Relaxed structures from a DFT study of these cases:
- H2 adsorbed on β-Si3N4(0001) with 6.0 OH and 6.0 NH per nm², carrying the product of O-H* + MoO2(acac)2 → O-MoO2(acac)* + Hacac
- the reaction MoO2(acac)* + H2 → MoHO2* + Hacac on β-Si3N4(0001) with 6.0 OH and 6.0 NH per nm², carrying the product of O-H* + MoO2(acac)2 → O-MoO2(acac)* + Hacac
- the reaction MoO2(acac)* + H2 → MoHO(OH)(acac)* on β-Si3N4(0001) with 6.0 OH and 6.0 NH per nm², carrying the product of O-H* + MoO2(acac)2 → O-MoO2(acac)* + Hacac

They can include metastable forms and reference structures, such as a clean host or a free molecule. Learned potentials proposed many of the starting structures, and made any amorphous part.

A slab (C5H42MoN60O13Si45), relaxed in r2SCAN+rVV10 with the first 60 atoms held:
166
Lattice="13.1581 0 0 -6.5791 11.3953 0 0 0 27.5" pbc="T T F"
H 10.907 0.976 6
H 6.859 1.361 6
H 1.971 1.461 6
H 4.328 4.775 6
H 0.28 5.159 6
H 8.55 5.26 6
H -2.251 8.573 6
H 6.859 8.958 6
H 1.971 9.058 6
H 4.546 1.866 6.36
H -0.657 2.727 6.36
H 9.269 3.005 6.359
H -2.033 5.664 6.36
H 5.922 6.525 6.36
H 2.689 6.803 6.359
H 4.546 9.463 6.36
H -0.657 10.323 6.36
H -3.89 10.602 6.359
N 8.772 0 7.197
Si 10.487 0.212 7.197
Si 7.731 1.379 7.197
Si 1.52 2.207 7.197
N -0.203 2.392 7.197
N 4.609 2.426 7.197
N 8.752 2.779 7.197
N 2.193 3.798 7.197
Si 3.908 4.011 7.197
Si 1.152 5.177 7.197
Si 8.099 6.006 7.197
N -1.97 6.225 7.197
N 6.376 6.191 7.197
N 2.173 6.577 7.197
N -4.386 7.597 7.197
Si -2.672 7.809 7.197
Si 7.731 8.975 7.197
Si 1.52 9.804 7.197
N -0.203 9.989 7.197
N 4.609 10.023 7.197
N -4.406 10.375 7.197
N 4.386 0 8.649
N 10.985 1.02 8.649
N 1.97 1.372 8.649
N 6.783 1.406 8.649
Si 5.059 1.591 8.649
Si -1.152 2.42 8.649
Si 9.251 3.586 8.649
N -2.193 3.799 8.649
N 4.406 4.818 8.649
N 0.203 5.205 8.649
N 8.549 5.171 8.649
Si -1.52 5.389 8.649
Si 5.427 6.218 8.649
Si 2.672 7.384 8.649
N 4.386 7.597 8.649
N -2.173 8.617 8.649
N 1.97 8.969 8.649
N 6.782 9.003 8.649
Si 5.059 9.188 8.649
Si -1.152 10.017 8.649
Si -3.908 11.183 8.649
Si 10.492 0.193 10.096
Si 7.74 1.388 10.098
Si 1.507 2.209 10.1
N -0.22 2.391 10.099
N 4.616 2.418 10.097
N 8.765 2.789 10.099
N 2.187 3.799 10.127
Si 3.907 4.003 10.099
Si 1.158 5.192 10.097
Si 8.09 6.01 10.096
N -1.961 6.209 10.098
N 6.361 6.185 10.098
N 2.181 6.591 10.097
N -4.382 7.599 10.114
Si -2.664 7.799 10.101
Si 7.739 8.986 10.101
Si 1.501 9.805 10.098
N -0.223 9.998 10.1
N 4.616 10.003 10.101
N -4.397 10.392 10.102
N 2.193 11.393 10.118
N 10.987 0.993 11.547
N 0.217 5.227 11.55
N 8.558 5.187 11.537
N 1.938 8.971 11.55
N 6.799 8.995 11.546
N 1.959 1.385 11.558
N 6.8 1.424 11.551
Si 5.079 1.593 11.558
Si -1.173 2.4 11.554
Si 9.243 3.608 11.557
N 4.377 4.816 11.551
Si -1.508 5.387 11.561
Si 5.422 6.202 11.564
Si 2.67 7.406 11.556
N -2.157 8.595 11.552
Si 5.087 9.174 11.563
Si -1.169 10.01 11.565
Si -3.918 11.192 11.573
N 4.384 0.009 11.662
N 10.965 3.795 11.664
N 4.384 7.593 11.654
N 4.571 2.472 12.944
N 6.441 6.177 12.922
N -4.442 10.325 12.936
Si 10.472 0.21 13.01
Si 7.728 1.361 13.018
Si 1.517 2.207 13.004
N -0.175 2.413 12.953
N 8.753 2.737 12.968
Si 3.891 4.036 13.01
Si 1.145 5.17 13.012
Si 8.122 6.016 13.008
N -2.012 6.246 12.969
N 2.184 6.533 12.965
Si -2.689 7.837 13.026
Si 7.722 8.943 13.027
Si 1.535 9.816 13.015
N -0.166 10.027 12.967
N 4.572 10.038 12.96
N 8.773 0.001 13.146
N -4.378 7.592 13.149
N 2.177 3.797 13.191
H 9.53 2.64 13.621
H -0.497 3.086 13.644
H -2.515 5.629 13.606
H 2.961 6.44 13.618
H 4.157 9.413 13.649
H -0.483 10.723 13.64
H 4.27 1.859 13.695
H 5.967 6.391 13.79
H -3.943 10.548 13.789
H -0.593 5.809 14.146
H 8.428 4.231 14.215
H 1.869 8.019 14.194
H -1.286 8.981 14.25
O 10.934 1.065 14.326
O 6.782 1.302 14.349
H 11.867 1.332 14.293
O 4.363 4.969 14.279
O 0.151 5.194 14.31
O 8.646 5.174 14.313
O -2.194 8.654 14.346
O 2.041 8.968 14.318
H 6.099 9.618 14.324
O 1.947 1.406 14.379
H 6.129 2.006 14.446
O 6.78 8.932 14.356
H 4.318 4.477 15.114
H -2.18 3.867 15.429
O 3.99 2.615 15.758
Mo 2.326 2.278 16.028
O 0.253 2.722 15.994
H 10.889 2.407 16.4
C -1.952 3.449 16.416
C -0.481 3.548 16.636
O 2.296 4.079 16.965
O 2.282 1.119 17.24
H 10.647 4.017 17.155
C 0.037 4.542 17.47
C 1.391 4.802 17.539
H 2.364 6.674 17.519
H -0.648 5.208 17.972
C 1.926 5.994 18.255
H 1.152 6.519 18.807
H 2.731 5.69 18.926

A slab (C5H44MoN60O13Si45), relaxed in r2SCAN+rVV10 with the first 60 atoms held:
168
Lattice="13.1581 0 0 -6.5791 11.3953 0 0 0 27.5" pbc="T T F"
H 10.907 0.976 6
H 6.859 1.361 6
H 1.971 1.461 6
H 4.328 4.775 6
H 0.28 5.159 6
H 8.55 5.26 6
H -2.251 8.573 6
H 6.859 8.958 6
H 1.971 9.058 6
H 4.546 1.866 6.36
H -0.657 2.727 6.36
H 9.269 3.005 6.359
H -2.033 5.664 6.36
H 5.922 6.525 6.36
H 2.689 6.803 6.359
H 4.546 9.463 6.36
H -0.657 10.323 6.36
H -3.89 10.602 6.359
N 8.772 0 7.197
Si 10.487 0.212 7.197
Si 7.731 1.379 7.197
Si 1.52 2.207 7.197
N -0.203 2.392 7.197
N 4.609 2.426 7.197
N 8.752 2.779 7.197
N 2.193 3.798 7.197
Si 3.908 4.011 7.197
Si 1.152 5.177 7.197
Si 8.099 6.006 7.197
N -1.97 6.225 7.197
N 6.376 6.191 7.197
N 2.173 6.577 7.197
N -4.386 7.597 7.197
Si -2.672 7.809 7.197
Si 7.731 8.975 7.197
Si 1.52 9.804 7.197
N -0.203 9.989 7.197
N 4.609 10.023 7.197
N -4.406 10.375 7.197
N 4.386 0 8.649
N 10.985 1.02 8.649
N 1.97 1.372 8.649
N 6.783 1.406 8.649
Si 5.059 1.591 8.649
Si -1.152 2.42 8.649
Si 9.251 3.586 8.649
N -2.193 3.799 8.649
N 4.406 4.818 8.649
N 0.203 5.205 8.649
N 8.549 5.171 8.649
Si -1.52 5.389 8.649
Si 5.427 6.218 8.649
Si 2.672 7.384 8.649
N 4.386 7.597 8.649
N -2.173 8.617 8.649
N 1.97 8.969 8.649
N 6.782 9.003 8.649
Si 5.059 9.188 8.649
Si -1.152 10.017 8.649
Si -3.908 11.183 8.649
Si 10.491 0.193 10.095
Si 7.74 1.388 10.098
Si 1.507 2.209 10.099
N -0.22 2.392 10.099
N 4.615 2.417 10.097
N 8.765 2.789 10.098
N 2.187 3.8 10.126
Si 3.907 4.003 10.099
Si 1.158 5.192 10.097
Si 8.09 6.01 10.096
N -1.962 6.209 10.098
N 6.361 6.186 10.098
N 2.181 6.591 10.097
N -4.382 7.599 10.114
Si -2.664 7.798 10.101
Si 7.739 8.985 10.101
Si 1.501 9.805 10.098
N -0.223 9.998 10.1
N 4.617 10.004 10.101
N -4.397 10.391 10.101
N 2.192 11.393 10.118
N 10.985 0.994 11.546
N 0.217 5.228 11.549
N 8.558 5.186 11.537
N 1.939 8.972 11.549
N 6.8 8.993 11.545
N 1.959 1.385 11.557
N 6.798 1.424 11.55
Si 5.077 1.592 11.558
Si -1.172 2.4 11.555
Si 9.244 3.608 11.557
N 4.379 4.816 11.551
Si -1.508 5.387 11.561
Si 5.423 6.203 11.564
Si 2.671 7.406 11.556
N -2.157 8.594 11.551
Si 5.088 9.175 11.564
Si -1.169 10.009 11.565
Si -3.919 11.192 11.573
N 4.383 0.008 11.663
N -2.192 3.795 11.666
N 4.385 7.594 11.654
N 4.569 2.469 12.945
N 6.441 6.177 12.922
N -4.444 10.324 12.937
Si 10.47 0.21 13.008
Si 7.727 1.361 13.016
Si 1.518 2.209 13.003
N -0.174 2.41 12.953
N 8.752 2.737 12.967
Si 3.89 4.035 13.009
Si 1.146 5.17 13.011
Si 8.122 6.015 13.008
N -2.009 6.247 12.97
N 2.184 6.534 12.964
Si -2.688 7.837 13.026
Si 7.722 8.94 13.026
Si 1.536 9.816 13.015
N -0.167 10.024 12.967
N 4.575 10.042 12.959
N 8.771 0.002 13.143
N -4.377 7.59 13.145
N 2.176 3.798 13.182
H 9.529 2.637 13.62
H -0.495 3.084 13.644
H -2.513 5.63 13.608
H 2.957 6.447 13.623
H -0.482 10.722 13.64
H 4.258 1.854 13.691
H 4.178 9.417 13.658
H 5.966 6.39 13.791
H -3.939 10.543 13.788
H -0.589 5.809 14.149
H 8.432 4.23 14.213
H 1.866 8.025 14.209
H -1.289 8.982 14.249
O 10.925 1.069 14.325
O 6.78 1.302 14.347
H 11.861 1.324 14.304
O 4.364 4.954 14.286
O 0.155 5.194 14.312
O 8.647 5.173 14.313
O -2.197 8.655 14.345
O 2.043 8.975 14.321
O 1.954 1.403 14.372
H 6.121 2.001 14.435
O 6.788 8.919 14.361
H 6.138 9.632 14.374
H 4.335 4.445 15.111
H -2.042 3.799 15.264
O 3.979 2.596 15.774
O 0.292 2.713 15.99
Mo 2.332 2.196 16.058
C -1.903 3.514 16.31
H 10.872 2.498 16.409
H 5.644 11.135 16.435
C -0.446 3.546 16.625
H 6.371 11.066 16.578
H 10.687 4.2 16.933
O 2.322 0.94 17.172
O 2.312 3.865 17.223
C 0.054 4.453 17.558
C 1.41 4.59 17.79
H -0.632 5.122 18.056
H 2.56 6.332 18.132
C 1.948 5.634 18.709
H 1.156 6.182 19.212
H 2.607 5.167 19.443

A slab (C5H44MoN60O13Si45), relaxed in r2SCAN+rVV10 with the first 60 atoms held:
168
Lattice="13.1581 0 0 -6.5791 11.3953 0 0 0 27.5" pbc="T T F"
H 10.907 0.976 6
H 6.859 1.361 6
H 1.971 1.461 6
H 4.328 4.775 6
H 0.28 5.159 6
H 8.55 5.26 6
H -2.251 8.573 6
H 6.859 8.958 6
H 1.971 9.058 6
H 4.546 1.866 6.36
H -0.657 2.727 6.36
H 9.269 3.005 6.359
H -2.033 5.664 6.36
H 5.922 6.525 6.36
H 2.689 6.803 6.359
H 4.546 9.463 6.36
H -0.657 10.323 6.36
H -3.89 10.602 6.359
N 8.772 0 7.197
Si 10.487 0.212 7.197
Si 7.731 1.379 7.197
Si 1.52 2.207 7.197
N -0.203 2.392 7.197
N 4.609 2.426 7.197
N 8.752 2.779 7.197
N 2.193 3.798 7.197
Si 3.908 4.011 7.197
Si 1.152 5.177 7.197
Si 8.099 6.006 7.197
N -1.97 6.225 7.197
N 6.376 6.191 7.197
N 2.173 6.577 7.197
N -4.386 7.597 7.197
Si -2.672 7.809 7.197
Si 7.731 8.975 7.197
Si 1.52 9.804 7.197
N -0.203 9.989 7.197
N 4.609 10.023 7.197
N -4.406 10.375 7.197
N 4.386 0 8.649
N 10.985 1.02 8.649
N 1.97 1.372 8.649
N 6.783 1.406 8.649
Si 5.059 1.591 8.649
Si -1.152 2.42 8.649
Si 9.251 3.586 8.649
N -2.193 3.799 8.649
N 4.406 4.818 8.649
N 0.203 5.205 8.649
N 8.549 5.171 8.649
Si -1.52 5.389 8.649
Si 5.427 6.218 8.649
Si 2.672 7.384 8.649
N 4.386 7.597 8.649
N -2.173 8.617 8.649
N 1.97 8.969 8.649
N 6.782 9.003 8.649
Si 5.059 9.188 8.649
Si -1.152 10.017 8.649
Si -3.908 11.183 8.649
Si 10.492 0.193 10.095
Si 7.74 1.388 10.098
Si 1.507 2.209 10.1
N -0.22 2.392 10.099
N 4.615 2.417 10.097
N 8.765 2.789 10.099
N 2.187 3.8 10.126
Si 3.907 4.003 10.099
Si 1.158 5.192 10.097
Si 8.09 6.01 10.096
N -1.961 6.209 10.098
N 6.361 6.185 10.098
N 2.181 6.591 10.098
N -4.382 7.599 10.113
Si -2.664 7.798 10.101
Si 7.739 8.985 10.101
Si 1.501 9.805 10.098
N -0.223 9.998 10.1
N 4.617 10.004 10.101
N -4.397 10.391 10.102
N 2.193 11.393 10.118
N 10.986 0.995 11.546
N 0.217 5.228 11.55
N 8.559 5.186 11.537
N 1.939 8.972 11.55
N 6.8 8.992 11.546
N 1.957 1.385 11.559
N 6.799 1.424 11.551
Si 5.077 1.592 11.558
Si -1.173 2.4 11.554
Si 9.243 3.608 11.557
N 4.378 4.816 11.551
Si -1.508 5.388 11.561
Si 5.422 6.203 11.564
Si 2.671 7.406 11.556
N -2.157 8.594 11.551
Si 5.088 9.175 11.565
Si -1.169 10.009 11.565
Si -3.919 11.192 11.573
N 4.383 0.008 11.663
N -2.193 3.796 11.665
N 4.385 7.593 11.655
N 4.569 2.47 12.944
N 6.441 6.175 12.923
N -4.444 10.324 12.937
Si 10.47 0.21 13.007
Si 7.727 1.361 13.017
Si 1.517 2.208 13.005
N -0.176 2.413 12.955
N 8.752 2.738 12.968
Si 3.889 4.035 13.009
Si 1.145 5.17 13.012
Si 8.122 6.015 13.008
N -2.009 6.247 12.97
N 2.184 6.534 12.965
Si -2.688 7.837 13.026
Si 7.722 8.94 13.027
Si 1.536 9.816 13.015
N -0.167 10.024 12.968
N 4.574 10.042 12.958
N 8.771 0.002 13.146
N -4.377 7.59 13.145
N 2.176 3.798 13.184
H 9.529 2.639 13.62
H -0.494 3.095 13.64
H -2.517 5.63 13.605
H 2.957 6.447 13.623
H -0.482 10.723 13.639
H 4.262 1.856 13.692
H 4.182 9.418 13.66
H 5.966 6.387 13.792
H -3.937 10.541 13.788
H -0.594 5.808 14.141
H 8.432 4.23 14.214
H 1.865 8.024 14.208
H -1.288 8.984 14.246
O 10.934 1.072 14.321
O 6.781 1.303 14.349
H 11.865 1.344 14.271
O 4.364 4.956 14.286
O 0.151 5.194 14.31
O 8.648 5.173 14.313
O -2.196 8.656 14.344
O 2.041 8.973 14.321
O 1.952 1.402 14.374
H 6.123 2.003 14.439
O 6.79 8.917 14.362
H 6.145 9.635 14.384
H 4.337 4.447 15.111
H -2.074 3.919 15.366
O 3.989 2.591 15.764
O 0.293 2.716 16.001
Mo 2.338 2.208 16.052
H 10.904 2.464 16.332
C -1.903 3.496 16.362
H 5.666 11.211 16.362
C -0.442 3.542 16.646
H 6.326 10.942 16.576
H 10.682 4.08 17.078
O 2.324 0.973 17.189
O 2.328 3.911 17.168
C 0.069 4.47 17.553
C 1.428 4.636 17.742
H 2.568 6.397 18.001
H -0.614 5.136 18.058
C 1.976 5.713 18.614
H 1.189 6.27 19.117
H 2.654 5.276 19.348

A slab (C5H42MoN60O13Si45), relaxed in r2SCAN+rVV10 with the first 60 atoms held:
166
Lattice="13.1581 0 0 -6.5791 11.3953 0 0 0 27.5" pbc="T T F"
H 10.907 0.976 6
H 6.859 1.361 6
H 1.971 1.461 6
H 4.328 4.775 6
H 0.28 5.159 6
H 8.55 5.26 6
H -2.251 8.573 6
H 6.859 8.958 6
H 1.971 9.058 6
H 4.546 1.866 6.36
H -0.657 2.727 6.36
H 9.268 3.005 6.359
H -2.033 5.664 6.36
H 5.922 6.525 6.36
H 2.69 6.803 6.359
H 4.546 9.463 6.36
H -0.657 10.323 6.36
H -3.89 10.602 6.359
N 8.772 0 7.197
Si 10.487 0.212 7.197
Si 7.731 1.378 7.197
Si 1.52 2.207 7.197
N -0.203 2.392 7.197
N 4.609 2.426 7.197
N 8.752 2.779 7.197
N 2.193 3.798 7.197
Si 3.908 4.011 7.197
Si 1.152 5.177 7.197
Si 8.099 6.006 7.197
N -1.97 6.225 7.197
N 6.376 6.19 7.197
N 2.173 6.577 7.197
N -4.386 7.597 7.197
Si -2.672 7.809 7.197
Si 7.731 8.975 7.197
Si 1.52 9.804 7.197
N -0.203 9.989 7.197
N 4.609 10.023 7.197
N -4.406 10.375 7.197
N 4.386 0 8.649
N 10.985 1.02 8.649
N 1.97 1.372 8.649
N 6.782 1.406 8.649
Si 5.059 1.591 8.649
Si -1.152 2.42 8.649
Si 9.251 3.586 8.649
N -2.193 3.798 8.649
N 4.406 4.818 8.649
N 0.203 5.205 8.649
N 8.549 5.171 8.649
Si -1.52 5.39 8.649
Si 5.427 6.218 8.649
Si 2.672 7.384 8.649
N 4.386 7.597 8.649
N -2.173 8.617 8.649
N 1.97 8.969 8.649
N 6.782 9.003 8.649
Si 5.059 9.188 8.649
Si -1.152 10.017 8.649
Si -3.908 11.183 8.649
Si 10.492 0.193 10.096
Si 7.74 1.388 10.098
Si 1.507 2.209 10.1
N -0.22 2.392 10.1
N 4.615 2.417 10.098
N 8.765 2.789 10.099
N 2.187 3.8 10.126
Si 3.907 4.003 10.099
Si 1.157 5.192 10.097
Si 8.09 6.01 10.096
N -1.962 6.209 10.098
N 6.361 6.185 10.098
N 2.181 6.591 10.098
N -4.382 7.599 10.114
Si -2.664 7.799 10.101
Si 7.739 8.985 10.101
Si 1.501 9.805 10.098
N -0.223 9.998 10.101
N 4.616 10.003 10.101
N -4.397 10.392 10.102
N 2.192 11.393 10.119
N 10.987 0.993 11.548
N 0.216 5.229 11.55
N 8.559 5.187 11.538
N 1.938 8.972 11.549
N 6.799 8.994 11.546
N 1.958 1.385 11.559
N 6.799 1.425 11.551
Si 5.077 1.593 11.559
Si -1.172 2.4 11.555
Si 9.244 3.608 11.558
N 4.379 4.815 11.551
Si -1.508 5.388 11.562
Si 5.423 6.202 11.564
Si 2.67 7.406 11.556
N -2.158 8.595 11.551
Si 5.087 9.173 11.563
Si -1.17 10.01 11.565
Si -3.919 11.192 11.574
N 4.383 0.009 11.663
N -2.192 3.796 11.666
N 4.384 7.592 11.653
N 4.568 2.469 12.947
N 6.44 6.175 12.923
N -4.443 10.324 12.937
Si 10.471 0.208 13.01
Si 7.728 1.361 13.017
Si 1.518 2.209 13.005
N -0.175 2.412 12.956
N 8.754 2.737 12.968
Si 3.889 4.035 13.009
Si 1.146 5.171 13.011
Si 8.121 6.015 13.009
N -2.009 6.248 12.971
N 2.184 6.534 12.965
Si -2.689 7.838 13.027
Si 7.721 8.941 13.027
Si 1.535 9.816 13.015
N -0.168 10.024 12.968
N 4.57 10.036 12.959
N 8.772 0.001 13.146
N -4.378 7.591 13.149
N 2.176 3.799 13.18
H 9.53 2.638 13.621
H -0.492 3.094 13.641
H -2.515 5.632 13.608
H 2.958 6.446 13.623
H 4.153 9.411 13.647
H -0.483 10.723 13.64
H 4.249 1.852 13.688
H 5.965 6.387 13.792
H -3.941 10.544 13.789
H -0.591 5.808 14.146
H 8.431 4.231 14.216
H 1.865 8.024 14.208
H -1.288 8.985 14.247
O 10.938 1.061 14.325
O 6.779 1.306 14.347
H 11.869 1.335 14.278
O 4.364 4.955 14.286
O 0.153 5.193 14.311
O 8.646 5.174 14.314
O -2.196 8.657 14.345
O 2.042 8.973 14.32
H 6.094 9.612 14.321
O 1.956 1.404 14.374
H 6.116 2.004 14.422
O 6.777 8.93 14.355
H 4.333 4.442 15.109
H -2.029 3.836 15.263
O 3.967 2.617 15.779
O 0.29 2.699 16.001
Mo 2.329 2.185 16.068
C -1.905 3.508 16.3
H 10.869 2.489 16.352
C -0.454 3.53 16.634
H 10.676 4.172 16.939
O 2.347 0.917 17.167
O 2.296 3.825 17.279
C 0.038 4.427 17.581
C 1.39 4.547 17.843
H -0.652 5.094 18.075
H 2.555 6.265 18.246
C 1.918 5.566 18.793
H 1.12 6.115 19.286
H 2.55 5.076 19.535

A slab (H36MoN60O11Si45), relaxed in r2SCAN+rVV10 with the first 60 atoms held:
153
Lattice="13.1581 0 0 -6.5791 11.3953 0 0 0 27.5" pbc="T T F"
H 10.907 0.976 6
H 6.859 1.361 6
H 1.971 1.461 6
H 4.328 4.775 6
H 0.28 5.159 6
H 8.55 5.26 6
H -2.251 8.573 6
H 6.859 8.958 6
H 1.971 9.058 6
H 4.546 1.866 6.36
H -0.657 2.727 6.36
H 9.268 3.005 6.359
H -2.033 5.664 6.36
H 5.922 6.525 6.36
H 2.69 6.803 6.359
H 4.546 9.463 6.36
H -0.657 10.323 6.36
H -3.89 10.602 6.359
N 8.772 0 7.197
Si 10.487 0.212 7.197
Si 7.731 1.378 7.197
Si 1.52 2.207 7.197
N -0.203 2.392 7.197
N 4.609 2.426 7.197
N 8.752 2.779 7.197
N 2.193 3.798 7.197
Si 3.908 4.011 7.197
Si 1.152 5.177 7.197
Si 8.099 6.006 7.197
N -1.97 6.225 7.197
N 6.376 6.19 7.197
N 2.173 6.577 7.197
N -4.386 7.597 7.197
Si -2.672 7.809 7.197
Si 7.731 8.975 7.197
Si 1.52 9.804 7.197
N -0.203 9.989 7.197
N 4.609 10.023 7.197
N -4.406 10.375 7.197
N 4.386 0 8.649
N 10.985 1.02 8.649
N 1.97 1.372 8.649
N 6.782 1.406 8.649
Si 5.059 1.591 8.649
Si -1.152 2.42 8.649
Si 9.251 3.586 8.649
N -2.193 3.798 8.649
N 4.406 4.818 8.649
N 0.203 5.205 8.649
N 8.549 5.171 8.649
Si -1.52 5.39 8.649
Si 5.427 6.218 8.649
Si 2.672 7.384 8.649
N 4.386 7.597 8.649
N -2.173 8.617 8.649
N 1.97 8.969 8.649
N 6.782 9.003 8.649
Si 5.059 9.188 8.649
Si -1.152 10.017 8.649
Si -3.908 11.183 8.649
Si 10.494 0.191 10.096
Si 7.744 1.386 10.096
Si 1.505 2.207 10.097
N -0.221 2.391 10.101
N 4.615 2.417 10.099
N 8.765 2.789 10.098
N 2.187 3.796 10.12
Si 3.906 4.003 10.099
Si 1.158 5.191 10.096
Si 8.088 6.011 10.097
N -1.963 6.21 10.098
N 6.359 6.187 10.101
N 2.182 6.589 10.099
N -4.384 7.601 10.114
Si -2.665 7.799 10.101
Si 7.738 8.988 10.102
Si 1.501 9.805 10.099
N -0.223 9.998 10.102
N 4.615 10.001 10.102
N -4.397 10.394 10.1
N 2.195 11.392 10.115
N 10.991 0.989 11.548
N 6.806 1.419 11.549
N 0.216 5.223 11.547
N 8.552 5.187 11.538
N 1.945 1.375 11.562
Si 5.089 1.589 11.552
Si -1.18 2.402 11.553
Si 9.242 3.611 11.556
N 4.38 4.812 11.554
Si -1.508 5.389 11.561
Si 5.42 6.202 11.568
Si 2.664 7.405 11.561
N -2.157 8.59 11.552
N 1.935 8.972 11.551
N 6.799 9.01 11.55
Si 5.084 9.175 11.568
Si -1.167 10.004 11.569
Si -3.913 11.188 11.572
N 4.387 0.008 11.661
N 10.964 3.798 11.656
N 4.381 7.592 11.659
N 4.587 2.472 12.942
N 6.433 6.169 12.93
N -4.404 10.309 12.941
Si 10.469 0.212 13.014
Si 7.74 1.362 13.012
Si 1.5 2.231 12.984
N -0.191 2.425 12.967
N 8.758 2.739 12.962
Si 3.886 4.028 13.007
Si 1.143 5.163 13.011
Si 8.117 6.012 13.012
N -2.004 6.241 12.972
N 2.169 6.534 12.968
Si -2.689 7.823 13.024
Si 7.728 8.943 13.027
Si 1.53 9.815 13.018
N -0.171 10.023 12.973
N 4.569 10.037 12.967
N 2.18 3.792 13.139
N -4.381 7.587 13.14
N 2.193 11.393 13.137
H 9.526 2.653 13.628
H -0.491 3.153 13.615
H -2.488 5.624 13.625
H 2.937 6.459 13.634
H 4.138 9.414 13.648
H 4.44 1.831 13.71
H -3.74 10.362 13.71
H -0.507 10.691 13.666
H 5.966 6.406 13.798
H 11.843 1.398 14.224
H -0.569 5.741 14.24
O 10.929 1.085 14.317
H 8.44 4.241 14.251
O 4.352 4.921 14.305
O 0.17 5.113 14.322
O 8.648 5.186 14.319
H 1.845 8.041 14.256
H -1.329 8.979 14.318
O 2.05 8.987 14.325
H 6.074 9.599 14.294
O 6.803 1.328 14.352
O 1.86 1.399 14.384
O -2.237 8.65 14.35
O 6.783 8.944 14.353
H 6.277 2.12 14.501
H 4.109 4.518 15.151
O 4.126 0.127 15.6
Mo 2.936 1.291 15.867
O 3.697 2.774 16.179
H 2.09 0.834 17.29
